Relaxed structures: In0.4375Ga0.5625As/In0.375Al0.5625Ga0.0625As on In0.25Al0.75As(001)

Each layer is strained to the substrate's lattice, and an alloy is one quasirandom cell.

A superlattice of the two layers (Al14As48Ga15In19), relaxed in r2SCAN:
96
Lattice="8.1614 0 0 0 8.1614 0 0 0 35.3285" pbc="T T T"
Ga 4.14 4.095 0.764
In 8.107 4.096 0.75
Ga 4.142 8.143 0.781
In 8.111 8.145 0.75
As 2.142 4.162 2.161
As 2.131 8.076 2.189
As 6.039 0.005 2.343
As 6.019 4.077 2.318
Ga 2.094 6.102 3.647
In 2.087 2.054 3.697
Ga 6.068 2.058 3.724
Ga 6.077 6.106 3.702
As 0.013 6.039 5.005
As 8.059 2.132 5.13
As 4.075 6.12 5.134
As 4.178 2.037 5.26
Ga 4.105 4.117 6.576
Ga 8.126 4.125 6.555
Ga 4.113 8.122 6.583
In 8.13 8.127 6.581
As 2.043 4.086 7.904
As 2.15 0.003 7.998
As 6.104 4.188 8.015
As 6.012 8.059 8.109
In 2.112 2.07 9.563
In 6.065 2.066 9.568
In 2.099 6.099 9.56
Ga 6.063 6.101 9.56
As 8.058 6.118 10.944
As 0.011 2.042 11.068
As 4.185 6.105 11.156
As 4.086 2.051 11.28
Ga 4.114 4.116 12.617
In 8.13 4.122 12.602
Ga 4.116 8.121 12.616
In 8.132 8.119 12.596
As 2.142 4.194 14.048
As 6.019 4.085 14.138
As 2.134 8.045 14.061
As 6.032 8.157 14.152
In 2.091 2.047 15.531
Ga 6.063 2.05 15.526
Ga 6.072 6.111 15.532
Ga 2.099 6.11 15.56
As 8.048 2.124 16.939
As 8.143 6.038 16.869
As 4.109 6.124 17.02
As 4.191 2.033 17.091
Al 4.133 4.094 18.425
Al 8.096 4.098 18.377
Al 4.14 8.145 18.442
In 8.089 8.143 18.43
As 2.024 4.081 19.667
As 2.139 0 19.803
As 6.123 4.101 19.901
As 6.004 8.148 20.035
In 2.07 2.084 21.338
In 2.072 6.078 21.339
Al 6.088 2.078 21.358
Al 6.089 6.087 21.386
As 8.068 2.042 22.78
As 8.075 6.118 22.79
As 4.173 2.154 22.892
As 4.167 6.009 22.902
In 4.103 0.002 24.39
In 8.137 0.001 24.393
Al 4.103 4.08 24.395
In 8.135 4.078 24.398
As 2.143 4.072 25.879
As 6.009 4.079 25.917
As 2.039 0.001 25.994
As 6.121 0 26.032
Al 2.068 2.07 27.334
Al 6.093 2.074 27.33
Ga 2.071 6.083 27.334
Al 6.095 6.087 27.327
As 8.149 2.159 28.668
As 8.146 6.005 28.677
As 4.093 2.044 28.759
As 4.101 6.115 28.768
Al 4.107 0.004 30.15
In 8.115 0.004 30.159
Al 4.103 4.076 30.16
Al 8.126 4.077 30.19
As 2.052 4.078 31.483
As 2.144 0.003 31.555
As 6.09 4.073 31.642
As 5.994 0.009 31.716
In 2.105 2.06 33.124
Al 6.066 2.055 33.107
In 2.109 6.103 33.116
Al 6.07 6.108 33.07
As 8.062 2.04 34.497
As 8.051 6.121 34.463
As 4.19 2.045 34.714
As 4.213 6.113 34.68
